Relaxed structures: Immm V3B4(001) on Pnma YCuS2(100)

8 cells of V3B4(001) on 3 of YCuS2(100), with [010] along [001]; the film is strained by +3.1% and −0.7% in the plane and −0.4% along its normal. The learned potential PET-MAD placed the film on the substrate, for up to three pairs of terminations. DFT then relaxed up to 6 Å on each side of the interface, with the rest of the substrate held and the rest of the film rigid, and the same atoms of each slab alone.

The interface (64 B, 18 Cu, 36 S, 48 V and 18 Y atoms), relaxed in r2SCAN+rVV10:
184
Lattice="0 6.2292 0 -11.7902 0 0 0 0 46.08" pbc="T T F"
S -8.839 4.713 7.101
S -4.909 4.713 7.101
S -0.979 4.713 7.101
Y -10.805 6.043 8.157
Y -6.875 6.043 8.157
Y -2.945 6.043 8.157
Cu -8.83 3.857 9.206
Cu -4.9 3.857 9.206
Cu -0.97 3.857 9.206
S -8.843 1.51 9.309
S -4.913 1.51 9.309
S -0.983 1.51 9.309
Cu -10.807 2.311 10.433
Cu -6.877 2.311 10.433
Cu -2.947 2.311 10.433
S -10.805 4.642 10.418
S -6.875 4.642 10.418
S -2.945 4.642 10.418
Y -8.842 6.207 11.642
Y -4.912 6.207 11.642
Y -0.982 6.207 11.642
S -10.808 1.491 12.574
S -6.878 1.491 12.574
S -2.948 1.491 12.574
S -8.843 4.606 13.805
S -4.913 4.606 13.805
S -0.983 4.606 13.805
Y -10.808 3.086 14.746
Y -6.878 3.086 14.746
Y -2.948 3.086 14.746
Cu -8.843 5.463 15.921
Cu -4.913 5.463 15.921
Cu -0.983 5.463 15.921
S -8.843 1.57 16.025
S -4.913 1.57 16.025
S -0.983 1.57 16.025
S -10.808 4.659 17.053
S -6.878 4.659 17.053
S -2.948 4.659 17.053
Cu -10.808 0.766 17.157
Cu -6.878 0.766 17.157
Cu -2.948 0.766 17.157
Y -8.843 3.143 18.332
Y -4.913 3.143 18.332
Y -0.983 3.143 18.332
S -10.808 1.623 19.273
S -6.878 1.623 19.273
S -2.948 1.623 19.273
S -8.843 4.738 20.504
S -4.913 4.738 20.504
S -0.983 4.738 20.504
Y -10.815 0.035 21.433
Y -6.87 0.035 21.433
Y -2.948 0.041 21.443
Cu -8.845 3.884 22.612
Cu -4.946 3.947 22.627
Cu -0.951 3.948 22.628
S -8.843 1.547 22.695
S -4.936 1.573 22.677
S -0.96 1.573 22.676
Cu -2.948 2.547 23.357
Cu -10.81 2.421 23.623
Cu -6.876 2.422 23.623
S -10.859 4.756 23.79
S -6.826 4.756 23.791
S -2.947 4.836 23.815
Y -8.843 6.105 24.994
Y -4.861 0.104 25.198
Y -1.034 0.105 25.197
S -2.948 1.945 25.546
S -10.646 1.737 25.793
S -7.038 1.735 25.792
V -8.841 1.543 27.667
V -2.946 1.522 27.726
V -2.947 4.527 27.713
V -11.735 1.518 27.806
V -5.948 1.518 27.806
V -11.752 4.565 27.799
V -5.931 4.566 27.799
V -8.841 4.598 27.851
B -4.431 6.164 28.228
B -1.462 6.164 28.228
B -4.439 3.033 28.392
B -1.454 3.033 28.392
B -10.297 3.082 28.417
B -7.386 3.083 28.417
B -10.305 6.142 28.366
B -7.378 6.143 28.366
B -2.946 6.135 29.197
B -8.841 3.035 29.306
B -11.783 3.058 29.313
B -5.9 3.059 29.313
B -2.946 3.053 29.282
B -8.841 6.195 29.269
B -5.88 6.155 29.252
B -0.012 6.155 29.252
V -4.415 4.607 30.146
V -1.477 4.607 30.146
V -10.318 1.488 30.17
V -7.365 1.488 30.17
V -4.415 1.481 30.161
V -1.477 1.481 30.161
V -10.315 4.614 30.179
V -7.368 4.614 30.179
B -8.841 3.045 31.03
B -5.892 3.046 31.029
B -2.946 3.046 31.013
B -0.001 3.046 31.029
B -8.841 6.172 31.018
B -5.887 6.165 31.004
B -2.946 6.163 30.977
B -0.005 6.165 31.004
B -4.416 3.05 31.949
B -1.476 3.05 31.949
B -4.413 6.163 31.938
B -1.479 6.163 31.938
B -10.316 3.049 31.958
B -7.367 3.049 31.958
B -10.319 6.169 31.95
B -7.364 6.169 31.95
V -11.789 1.492 32.593
V -8.841 1.492 32.593
V -5.894 1.492 32.593
V -2.946 1.492 32.593
V -11.789 4.607 32.593
V -8.841 4.607 32.593
V -5.894 4.607 32.593
V -2.946 4.607 32.593
V -10.315 3.049 34.247
V -7.368 3.049 34.247
V -4.42 3.049 34.247
V -1.473 3.049 34.247
V -10.315 6.164 34.247
V -7.368 6.164 34.247
V -4.42 6.164 34.247
V -1.473 6.164 34.247
B -8.841 1.492 34.894
B -5.894 1.492 34.894
B -2.946 1.492 34.894
B 0.001 1.492 34.894
B -8.841 4.607 34.894
B -5.894 4.607 34.894
B -2.946 4.607 34.894
B 0.001 4.607 34.894
B -10.316 1.49 35.827
B -7.368 1.49 35.827
B -4.421 1.49 35.827
B -1.473 1.49 35.827
B -10.316 4.605 35.827
B -7.368 4.605 35.827
B -4.421 4.605 35.827
B -1.473 4.605 35.827
V -8.842 3.049 36.658
V -5.894 3.049 36.658
V -2.947 3.049 36.658
V 0.001 3.049 36.658
V -8.842 6.163 36.658
V -5.894 6.163 36.658
V -2.947 6.163 36.658
V 0.001 6.163 36.658
B -10.315 1.491 37.55
B -7.367 1.491 37.55
B -4.419 1.491 37.55
B -1.472 1.491 37.55
B -10.315 4.606 37.55
B -7.367 4.606 37.55
B -4.419 4.606 37.55
B -1.472 4.606 37.55
B -11.787 1.486 38.522
B -8.839 1.486 38.522
B -5.891 1.486 38.522
B -2.944 1.486 38.522
B -11.787 4.601 38.522
B -8.839 4.601 38.522
B -5.891 4.601 38.522
B -2.944 4.601 38.522
V -10.313 3.048 39.01
V -7.366 3.048 39.01
V -4.418 3.048 39.01
V -1.471 3.048 39.01
V -10.313 6.162 39.01
V -7.366 6.162 39.01
V -4.418 6.162 39.01
V -1.471 6.162 39.01

The strained slab of Immm V3B4(001) alone (64 B and 48 V atoms), relaxed in r2SCAN+rVV10:
112
Lattice="0 6.2292 0 -11.7902 0 0 0 0 25.6" pbc="T T F"
V -11.788 1.523 7.18
V -8.841 1.523 7.18
V -5.893 1.523 7.18
V -2.946 1.523 7.18
V -11.788 4.637 7.18
V -8.841 4.637 7.18
V -5.893 4.637 7.18
V -2.946 4.637 7.179
B -10.315 3.08 7.711
B -7.367 3.08 7.711
B -4.419 3.08 7.711
B -1.472 3.08 7.711
B -10.315 6.194 7.71
B -7.367 6.194 7.71
B -4.419 6.194 7.71
B -1.472 6.194 7.71
B -11.788 3.08 8.647
B -8.841 3.08 8.647
B -5.893 3.08 8.647
B -2.946 3.08 8.647
B -11.788 6.195 8.647
B -8.841 6.195 8.647
B -5.893 6.195 8.647
B -2.946 6.195 8.647
V -10.315 1.523 9.546
V -7.367 1.523 9.546
V -4.42 1.523 9.546
V -1.472 1.523 9.546
V -10.315 4.637 9.546
V -7.367 4.637 9.546
V -4.42 4.637 9.546
V -1.472 4.637 9.546
B -11.788 3.08 10.389
B -8.841 3.08 10.389
B -5.893 3.08 10.389
B -2.946 3.08 10.389
B -11.788 6.195 10.389
B -8.841 6.194 10.389
B -5.893 6.195 10.389
B -2.946 6.194 10.389
B -10.315 3.08 11.324
B -7.367 3.08 11.324
B -4.42 3.08 11.324
B -1.472 3.08 11.324
B -10.315 6.195 11.324
B -7.367 6.195 11.324
B -4.42 6.195 11.324
B -1.472 6.195 11.324
V -11.788 1.523 11.971
V -8.841 1.523 11.971
V -5.893 1.523 11.971
V -2.946 1.523 11.971
V -11.788 4.637 11.971
V -8.841 4.637 11.971
V -5.893 4.637 11.971
V -2.946 4.637 11.971
V -10.315 3.08 13.624
V -7.367 3.08 13.624
V -4.42 3.08 13.624
V -1.472 3.08 13.624
V -10.315 6.194 13.624
V -7.367 6.194 13.624
V -4.42 6.194 13.624
V -1.472 6.194 13.624
B -11.789 1.523 14.271
B -8.841 1.523 14.271
B -5.893 1.523 14.271
B -2.946 1.523 14.271
B -11.789 4.637 14.271
B -8.841 4.637 14.271
B -5.893 4.637 14.271
B -2.946 4.637 14.271
B -10.315 1.521 15.204
B -7.367 1.521 15.204
B -4.42 1.521 15.204
B -1.472 1.521 15.204
B -10.315 4.636 15.204
B -7.367 4.636 15.204
B -4.42 4.636 15.204
B -1.472 4.636 15.204
V -11.789 3.079 16.035
V -8.841 3.079 16.035
V -5.894 3.079 16.035
V -2.946 3.079 16.035
V -11.789 6.194 16.035
V -8.841 6.194 16.035
V -5.894 6.194 16.035
V -2.946 6.194 16.035
B -10.314 1.522 16.927
B -7.366 1.522 16.927
B -4.419 1.522 16.927
B -1.471 1.522 16.927
B -10.314 4.636 16.927
B -7.366 4.636 16.927
B -4.419 4.636 16.927
B -1.471 4.636 16.927
B -11.786 1.517 17.899
B -8.838 1.517 17.899
B -5.891 1.517 17.899
B -2.943 1.517 17.899
B -11.786 4.631 17.899
B -8.838 4.631 17.899
B -5.891 4.631 17.899
B -2.943 4.631 17.899
V -10.313 3.078 18.387
V -7.365 3.078 18.387
V -4.418 3.078 18.387
V -1.47 3.078 18.387
V -10.313 6.193 18.387
V -7.365 6.193 18.387
V -4.418 6.193 18.387
V -1.47 6.193 18.387
